Relaxed structures from a DFT study of Cl2 adsorbed on bare Ti(0001)

They can include metastable forms and reference structures, such as a clean host or a free molecule. Learned potentials proposed many of the starting structures, and made any amorphous part.

A slab (Cl2Ti64, net moment 2.5 μB), relaxed in r2SCAN+rVV10 with the first 32 atoms held:
66
Lattice="11.7103 0 0 -5.8552 10.1414 0 0 0 24" pbc="T T F"
Ti 0 1.69 5
Ti 2.928 1.69 5
Ti 5.855 1.69 5
Ti 8.783 1.69 5
Ti -1.464 4.226 5
Ti 1.464 4.226 5
Ti 4.391 4.226 5
Ti 7.319 4.226 5
Ti -2.928 6.761 5
Ti 0 6.761 5
Ti 2.928 6.761 5
Ti 5.855 6.761 5
Ti -4.391 9.296 5
Ti -1.464 9.296 5
Ti 1.464 9.296 5
Ti 4.391 9.296 5
Ti 1.464 0.845 7.313
Ti 4.391 0.845 7.313
Ti 7.319 0.845 7.313
Ti 10.246 0.845 7.313
Ti 0 3.381 7.313
Ti 2.928 3.381 7.313
Ti 5.855 3.381 7.313
Ti 8.783 3.381 7.313
Ti -1.464 5.916 7.313
Ti 1.464 5.916 7.313
Ti 4.391 5.916 7.313
Ti 7.319 5.916 7.313
Ti -2.928 8.451 7.313
Ti 0 8.451 7.313
Ti 2.928 8.451 7.313
Ti 5.855 8.451 7.313
Ti 8.819 1.705 9.738
Ti 2.91 6.775 9.734
Ti 5.893 6.775 9.738
Ti 1.472 9.265 9.734
Ti 0.008 1.673 9.755
Ti 2.921 1.683 9.815
Ti 5.839 1.713 9.797
Ti -1.476 4.225 9.766
Ti 1.491 4.225 9.761
Ti 4.407 4.19 9.795
Ti 7.29 4.204 9.817
Ti -2.927 6.741 9.768
Ti -0.003 6.752 9.754
Ti -4.394 9.3 9.755
Ti -1.447 9.31 9.761
Ti 4.376 9.283 9.784
Ti 7.362 0.806 11.864
Ti 0.003 3.374 11.934
Ti -1.436 5.927 11.941
Ti 4.382 5.966 11.863
Ti 0.007 8.445 11.95
Ti -2.929 8.45 11.936
Ti 1.425 0.818 11.962
Ti 4.397 0.802 12.026
Ti 10.252 0.845 11.967
Ti 2.898 3.405 12.028
Ti 8.785 3.357 12.026
Ti 1.466 5.919 11.952
Ti 7.305 5.927 12.027
Ti 2.919 8.444 11.978
Ti 5.86 8.453 11.964
Ti 5.864 3.387 12.126
Cl 4.298 2.474 13.865
Cl 7.414 4.281 13.903

A slab (Cl2Ti64, net moment 11.1 μB), relaxed in rev-vdW-DF2 with the first 32 atoms held:
66
Lattice="11.6682 0 0 -5.8341 10.1049 0 0 0 23.9136" pbc="T T F"
Ti 0 1.684 4.982
Ti 2.917 1.684 4.982
Ti 5.834 1.684 4.982
Ti 8.751 1.684 4.982
Ti -1.459 4.211 4.982
Ti 1.459 4.211 4.982
Ti 4.375 4.211 4.982
Ti 7.293 4.211 4.982
Ti -2.917 6.737 4.982
Ti 0 6.737 4.982
Ti 2.917 6.737 4.982
Ti 5.834 6.737 4.982
Ti -4.375 9.262 4.982
Ti -1.459 9.262 4.982
Ti 1.459 9.262 4.982
Ti 4.375 9.262 4.982
Ti 1.459 0.842 7.287
Ti 4.375 0.842 7.287
Ti 7.293 0.842 7.287
Ti 10.209 0.842 7.287
Ti 0 3.369 7.287
Ti 2.918 3.369 7.287
Ti 5.834 3.369 7.287
Ti 8.751 3.369 7.287
Ti -1.459 5.895 7.287
Ti 1.459 5.895 7.287
Ti 4.375 5.895 7.287
Ti 7.293 5.895 7.287
Ti -2.917 8.421 7.287
Ti 0 8.421 7.287
Ti 2.918 8.421 7.287
Ti 5.834 8.421 7.287
Ti 5.831 1.704 9.631
Ti -1.487 4.189 9.617
Ti 4.373 4.222 9.626
Ti -2.967 6.747 9.62
Ti 0.045 1.669 9.698
Ti 8.74 1.731 9.666
Ti 1.448 4.224 9.736
Ti 7.306 4.238 9.679
Ti -0.032 6.727 9.667
Ti 5.856 6.725 9.661
Ti 2.899 6.767 9.676
Ti 4.316 9.243 9.665
Ti -4.38 9.336 9.702
Ti -1.463 9.256 9.734
Ti 1.458 9.275 9.677
Ti 2.882 1.673 9.779
Ti 10.191 0.827 11.795
Ti 7.294 0.852 11.806
Ti -0.112 3.381 11.843
Ti 5.84 3.375 11.807
Ti -1.518 5.862 11.772
Ti 4.371 5.892 11.792
Ti -2.961 8.324 11.848
Ti 0.06 8.379 11.848
Ti 5.809 8.413 11.791
Ti 4.491 0.887 11.871
Ti 3.027 3.43 11.871
Ti 8.753 3.382 11.862
Ti 7.299 5.9 11.864
Ti 1.456 5.958 11.853
Ti 2.89 8.411 11.891
Ti 1.412 0.821 12.004
Cl 1.441 2.799 13.657
Cl -2.705 9.967 13.659

A slab (Cl2Ti64, net moment 3.9 μB), relaxed in vdW-DF2 with the first 32 atoms held:
66
Lattice="11.8977 0 0 -5.9488 10.3037 0 0 0 24.384" pbc="T T F"
Ti 0 1.717 5.08
Ti 2.975 1.717 5.08
Ti 5.949 1.717 5.08
Ti 8.924 1.717 5.08
Ti -1.487 4.294 5.08
Ti 1.487 4.294 5.08
Ti 4.461 4.294 5.08
Ti 7.436 4.294 5.08
Ti -2.975 6.869 5.08
Ti 0 6.869 5.08
Ti 2.975 6.869 5.08
Ti 5.949 6.869 5.08
Ti -4.461 9.445 5.08
Ti -1.487 9.445 5.08
Ti 1.487 9.445 5.08
Ti 4.461 9.445 5.08
Ti 1.487 0.859 7.43
Ti 4.461 0.859 7.43
Ti 7.436 0.859 7.43
Ti 10.41 0.859 7.43
Ti 0 3.435 7.43
Ti 2.975 3.435 7.43
Ti 5.949 3.435 7.43
Ti 8.924 3.435 7.43
Ti -1.487 6.011 7.43
Ti 1.487 6.011 7.43
Ti 4.461 6.011 7.43
Ti 7.436 6.011 7.43
Ti -2.975 8.586 7.43
Ti 0 8.586 7.43
Ti 2.975 8.586 7.43
Ti 5.949 8.586 7.43
Ti 5.945 1.727 9.824
Ti -1.512 4.273 9.806
Ti 4.455 4.302 9.82
Ti -3.015 6.875 9.81
Ti -0.036 6.853 9.847
Ti 5.967 6.854 9.848
Ti 0.041 1.702 9.891
Ti 8.913 1.756 9.851
Ti 1.478 4.293 9.937
Ti 7.446 4.311 9.864
Ti 2.965 6.901 9.859
Ti -1.497 9.441 9.935
Ti 4.41 9.425 9.854
Ti -4.462 9.504 9.894
Ti 1.497 9.45 9.859
Ti 2.944 1.704 9.992
Ti 10.385 0.841 12.029
Ti 7.434 0.86 12.034
Ti 5.947 3.435 12.036
Ti -1.545 5.976 12.004
Ti 4.452 6.006 12.025
Ti 5.919 8.571 12.025
Ti 4.589 0.905 12.125
Ti -0.126 3.447 12.087
Ti 8.925 3.443 12.083
Ti 3.09 3.505 12.126
Ti 7.441 6.014 12.084
Ti 1.486 6.084 12.069
Ti -3.024 8.474 12.091
Ti 0.07 8.54 12.065
Ti 2.951 8.576 12.12
Ti 1.416 0.82 12.227
Cl 1.461 2.852 13.961
Cl -2.76 10.152 13.963

A slab (Cl2Ti64, net moment 4.8 μB), relaxed in RPBE with the first 32 atoms held:
66
Lattice="11.8731 0 0 -5.9366 10.2824 0 0 0 24.3336" pbc="T T F"
Ti 0 1.714 5.069
Ti 2.969 1.714 5.069
Ti 5.936 1.714 5.069
Ti 8.905 1.714 5.069
Ti -1.484 4.285 5.069
Ti 1.484 4.285 5.069
Ti 4.452 4.285 5.069
Ti 7.421 4.285 5.069
Ti -2.969 6.855 5.069
Ti 0 6.855 5.069
Ti 2.969 6.855 5.069
Ti 5.936 6.855 5.069
Ti -4.452 9.425 5.069
Ti -1.484 9.425 5.069
Ti 1.484 9.425 5.069
Ti 4.452 9.425 5.069
Ti 1.484 0.857 7.415
Ti 4.452 0.857 7.415
Ti 7.421 0.857 7.415
Ti 10.388 0.857 7.415
Ti 0 3.428 7.415
Ti 2.969 3.428 7.415
Ti 5.936 3.428 7.415
Ti 8.905 3.428 7.415
Ti -1.484 5.998 7.415
Ti 1.484 5.998 7.415
Ti 4.452 5.998 7.415
Ti 7.421 5.998 7.415
Ti -2.969 8.569 7.415
Ti 0 8.569 7.415
Ti 2.969 8.569 7.415
Ti 5.936 8.569 7.415
Ti 5.938 1.71 9.82
Ti 8.895 1.736 9.842
Ti -1.491 4.254 9.82
Ti 4.449 4.284 9.82
Ti 5.954 6.835 9.844
Ti -2.999 6.862 9.82
Ti -0.003 6.852 9.823
Ti 2.977 6.869 9.849
Ti 1.502 9.428 9.848
Ti 4.423 9.407 9.83
Ti 0.059 1.698 9.889
Ti 2.951 1.706 9.942
Ti 1.477 4.293 9.905
Ti 7.436 4.294 9.857
Ti -1.481 9.413 9.906
Ti -4.437 9.486 9.888
Ti 10.375 0.842 12.009
Ti 7.411 0.858 12.035
Ti 5.927 3.42 12.025
Ti -1.499 5.988 11.99
Ti 4.451 5.987 12.033
Ti 1.483 6.065 12.045
Ti 0.061 8.533 12.043
Ti 5.92 8.561 12.01
Ti 4.539 0.883 12.1
Ti -0.081 3.441 12.092
Ti 8.911 3.427 12.063
Ti 3.033 3.49 12.103
Ti 7.426 5.999 12.066
Ti -2.998 8.489 12.092
Ti 2.966 8.566 12.073
Ti 1.462 0.842 12.238
Cl -2.769 10.135 13.949
Cl 1.456 2.81 13.95
